Orthorhombic YAgAl from first principles

The starting structure is a guess, made by putting other elements into another crystal's structure, and relaxing or resizing it with learned potentials.

Method
We optimised the atoms and lattice with plane-wave r2SCAN in our DFT code, keeping the symmetry. For comparison we relaxed it with the hybrid HSE06 (our DFT code), PBEsol (our DFT code) and the machine-learned potential PET-OMat-S.

Computing times, on virtual CPUs of a shared AMD EPYC server
Method | k-points | One run
r2SCAN (our DFT code) | 9×9×9 | 1.9 min on 1 CPU
PBEsol (our DFT code) | 9×9×9 | 59 s on 1 CPU
r2SCAN (our DFT code, second run) | 9×9×9 | 69 s on 1 CPU
HSE12s (our DFT code) | 9×9×9 | 63 s on 12 CPUs
HSE06 (our DFT code) | 9×9×9 | 69 s on 12 CPUs
PET-OMat-S | n/a | under 1 s on 1 CPU
One run is the wall time to compute the 6-atom cell from scratch, at fixed geometry with those k-points, plus any analysis of its bands, orbitals and charges, which differs between methods.

HSE06 tends to make a metal's bands too wide and its moments too large, so a GGA is often nearer to measurement. The density of states is a broadened average over interpolated bands, and can be 20% or more from the value at the Fermi level itself.

Structure
The crystal is orthorhombic (Imm2). Its primitive cell in extended XYZ format, in Å:
6
Lattice="-2.2952 3.5688 3.9392 2.2952 -3.5688 3.9392 2.2952 3.5688 -3.9392" pbc="T T T"
Al 0 2.152 2.344
Al 0 4.986 2.344
Y 0 0 7.836
Y 2.295 0 3.406
Ag 0 1.552 4.959
Ag 2.295 2.016 1.02

Properties
Property | r2SCAN | HSE06 | PBEsol | PET-OMat-S
Formation energy (eV/atom) | −0.485 | −0.495 | −0.472 | −0.461
Volume per atom (Å³) | 21.51 | 21.69 | 20.88 | 21.75
Bulk modulus (GPa) | 81 | 77 | 84 | 73
Density of states at E_F (states/eV per atom) | 0.47 | 0.36 | 0.56 | n/a
Shear modulus (GPa) | 46 | 47 | 43 | 38
Debye temperature from elasticity (K) | 335 | 340 | 326 | 308
Highest phonon at Γ (cm⁻¹) | n/a | 281 | 288 | 295

It has no band gap in r2SCAN. It has none in HSE12s or HSE06 either. RPA@r2SCAN in the program VASP has no result, as it didn't converge within the allowed steps.

Stability
At 0 K, PBEsol finds no imaginary vibration at the zone centre.